Relaxed structures: Pm-3m ScPt(110) on Pcca BiGaO3(001)

6 cells of ScPt(110) on 3 of BiGaO3(001), with [1-11] along [100]; the film is strained by −4.0% and −4.8% in the plane and +4.7% along its normal. The learned potential PET-MAD placed the film on the substrate, for up to three pairs of terminations. DFT then relaxed up to 6 Å on each side of the interface, with the rest of the substrate held and the rest of the film rigid, and the same atoms of each slab alone.

The interface (24 Bi, 24 Ga, 72 O, 30 Pt and 30 Sc atoms), relaxed in r2SCAN+rVV10:
180
Lattice="0 5.4134 0 -15.4294 0 0 0 0 44.8" pbc="T T F"
O -12.032 3.028 6.935
O -6.889 3.028 6.935
O -1.746 3.028 6.935
Bi -10.56 4.145 7.945
Bi -5.417 4.145 7.945
Bi -0.274 4.145 7.945
Ga -12.72 2.04 8.276
Ga -7.577 2.04 8.276
Ga -2.434 2.04 8.276
O -14.514 2.176 8.592
O -9.371 2.176 8.592
O -4.228 2.176 8.592
O -11.798 0.543 8.864
O -6.655 0.543 8.864
O -1.512 0.543 8.864
O -11.81 3.261 9.561
O -6.667 3.261 9.561
O -1.524 3.261 9.561
O -14.548 4.848 10.056
O -9.405 4.848 10.056
O -4.262 4.848 10.056
Bi -10.368 1.34 10.363
Bi -5.225 1.34 10.363
Bi -0.081 1.34 10.363
Ga -12.977 4.161 10.705
Ga -7.834 4.161 10.705
Ga -2.691 4.161 10.705
O -13.55 2.678 11.719
O -8.406 2.678 11.719
O -3.263 2.678 11.719
O -12.117 5.403 11.779
O -6.973 5.403 11.779
O -1.83 5.403 11.779
Ga -12.858 1.353 12.832
Ga -7.715 1.353 12.832
Ga -2.572 1.353 12.832
Bi -10.286 4.06 13.097
Bi -5.143 4.06 13.097
Bi 0 4.06 13.097
O -14.242 0.512 13.718
O -9.099 0.512 13.718
O -3.956 0.512 13.718
O -11.473 2.194 13.718
O -6.33 2.194 13.718
O -1.187 2.194 13.718
O -14.242 3.219 14.726
O -9.099 3.219 14.726
O -3.956 3.219 14.726
O -11.473 4.901 14.726
O -6.33 4.901 14.726
O -1.187 4.901 14.726
Bi -10.286 1.353 15.347
Bi -5.143 1.353 15.347
Bi 0 1.353 15.347
Ga -12.858 4.06 15.612
Ga -7.715 4.06 15.612
Ga -2.572 4.06 15.612
O -13.576 0 16.691
O -8.432 0 16.691
O -3.289 0 16.691
O -12.14 2.707 16.691
O -6.997 2.707 16.691
O -1.854 2.707 16.691
Ga -12.858 1.353 17.77
Ga -7.715 1.353 17.77
Ga -2.572 1.353 17.77
Bi -10.286 4.06 18.036
Bi -5.143 4.06 18.036
Bi 0 4.06 18.036
O -11.473 0.512 18.657
O -6.33 0.512 18.657
O -1.187 0.512 18.657
O -14.242 2.194 18.657
O -9.099 2.194 18.657
O -3.956 2.194 18.657
O -11.473 3.219 19.664
O -6.33 3.219 19.664
O -1.187 3.219 19.664
O -14.242 4.901 19.664
O -9.099 4.901 19.664
O -3.956 4.901 19.664
Bi -10.286 1.353 20.286
Bi -5.143 1.353 20.286
Bi 0 1.353 20.286
Ga -12.858 4.06 20.551
Ga -7.715 4.06 20.551
Ga -2.572 4.06 20.551
O -13.595 2.6 21.473
O -8.412 2.695 21.591
O -3.284 2.672 21.597
O -1.888 5.363 21.633
O -12.161 5.409 21.725
O -7.057 5.363 21.729
Ga -2.634 1.301 22.66
Ga -7.659 1.428 22.704
Ga -12.924 1.397 22.793
Bi -0.155 3.768 22.856
Bi -5.14 4.023 23.109
Bi -10.065 4.372 23.16
O -1.11 1.885 23.485
O -3.915 0.456 23.637
O -6.237 2.135 23.604
O -9.132 0.868 23.671
O -11.657 2.53 23.66
O -13.942 5.37 23.791
O -14.16 2.611 24.02
O -3.712 3.075 24.581
Ga -12.856 3.863 24.629
O -1.037 4.56 24.67
O -8.865 3.527 24.817
O -6.194 4.846 24.808
O -11.348 4.961 24.778
Bi -15.351 0.987 25.175
Bi -4.961 1.331 25.277
Bi -10.167 1.804 25.389
Ga -2.36 3.706 25.754
Ga -7.624 4.425 25.962
O -13.366 3.464 26.393
O -3.338 5.3 26.39
O -8.414 0.804 26.459
Sc -2.046 0.68 27.821
Sc -14.689 2.62 27.793
Sc -7.159 1.815 27.885
Sc -12.235 4.164 27.87
Sc -4.506 4.344 27.853
Sc -9.6 0.267 28.15
Pt -1.834 3.254 28.197
Pt -14.841 5.35 28.303
Pt -12.158 1.371 28.385
Pt -9.764 3.041 28.439
Pt -7.079 4.369 28.398
Pt -4.55 1.74 28.464
Pt -3.129 5.245 30.171
Pt -13.544 3.338 30.275
Pt -8.404 1.209 30.43
Pt -0.682 1.629 30.434
Sc -5.777 0.411 30.526
Sc -0.665 4.293 30.521
Sc -13.588 0.628 30.55
Sc -11.025 2.275 30.618
Sc -3.261 2.541 30.585
Pt -11.026 4.973 30.646
Pt -5.931 3.112 30.742
Sc -8.469 3.966 30.658
Sc -9.793 0.563 32.996
Sc -2.078 0.563 32.996
Pt -12.364 1.465 32.996
Pt -4.649 1.465 32.996
Sc -14.936 2.367 32.996
Sc -7.221 2.367 32.996
Pt -9.793 3.269 32.996
Pt -2.078 3.269 32.996
Sc -12.364 4.172 32.996
Sc -4.649 4.172 32.996
Pt -14.936 5.074 32.996
Pt -7.221 5.074 32.996
Sc -13.645 0.554 35.361
Sc -5.93 0.554 35.361
Sc -11.073 2.359 35.361
Sc -3.359 2.359 35.361
Sc -8.502 4.163 35.361
Sc -0.787 4.163 35.361
Pt -8.5 1.458 35.48
Pt -0.785 1.458 35.48
Pt -13.643 3.263 35.48
Pt -5.928 3.263 35.48
Pt -11.071 5.067 35.48
Pt -3.357 5.067 35.48
Pt -12.357 1.455 37.558
Pt -4.643 1.455 37.558
Pt -9.786 3.26 37.558
Pt -2.071 3.26 37.558
Pt -14.929 5.064 37.558
Pt -7.214 5.064 37.558
Sc -9.784 0.554 37.901
Sc -2.069 0.554 37.901
Sc -14.927 2.359 37.901
Sc -7.213 2.359 37.901
Sc -12.356 4.163 37.901
Sc -4.641 4.163 37.901

The strained slab of Pm-3m ScPt(110) alone (30 Pt and 30 Sc atoms), relaxed in r2SCAN+rVV10:
60
Lattice="0 5.4134 0 -15.4294 0 0 0 0 23.04" pbc="T T F"
Sc -9.746 0.565 6.574
Sc -2.031 0.565 6.574
Sc -14.889 2.37 6.574
Sc -7.174 2.37 6.574
Sc -12.317 4.174 6.574
Sc -4.602 4.174 6.574
Pt -12.317 1.467 6.911
Pt -4.603 1.467 6.911
Pt -9.746 3.272 6.911
Pt -2.031 3.272 6.911
Pt -14.889 5.076 6.911
Pt -7.174 5.076 6.911
Pt -8.46 1.469 9.029
Pt -0.745 1.469 9.029
Pt -13.603 3.273 9.029
Pt -5.888 3.273 9.029
Pt -11.032 5.078 9.029
Pt -3.317 5.078 9.029
Sc -13.603 0.567 9.118
Sc -5.889 0.567 9.118
Sc -11.032 2.371 9.118
Sc -3.317 2.371 9.118
Sc -8.46 4.176 9.118
Sc -0.746 4.176 9.118
Sc -9.748 0.571 11.524
Sc -2.033 0.571 11.524
Pt -12.32 1.473 11.524
Pt -4.605 1.473 11.524
Sc -14.891 2.376 11.524
Sc -7.176 2.376 11.524
Pt -9.748 3.278 11.524
Pt -2.033 3.278 11.524
Sc -12.32 4.18 11.524
Sc -4.605 4.18 11.524
Pt -14.891 5.082 11.524
Pt -7.176 5.082 11.524
Sc -13.601 0.563 13.889
Sc -5.886 0.563 13.889
Sc -11.029 2.367 13.889
Sc -3.314 2.367 13.889
Sc -8.458 4.172 13.889
Sc -0.743 4.172 13.889
Pt -8.456 1.467 14.007
Pt -0.741 1.467 14.007
Pt -13.599 3.271 14.007
Pt -5.884 3.271 14.007
Pt -11.027 5.076 14.007
Pt -3.312 5.076 14.007
Pt -12.313 1.463 16.085
Pt -4.598 1.463 16.085
Pt -9.741 3.268 16.085
Pt -2.026 3.268 16.085
Pt -14.884 5.072 16.085
Pt -7.17 5.072 16.085
Sc -9.74 0.563 16.428
Sc -2.025 0.563 16.428
Sc -14.883 2.367 16.428
Sc -7.168 2.367 16.428
Sc -12.311 4.172 16.428
Sc -4.596 4.172 16.428
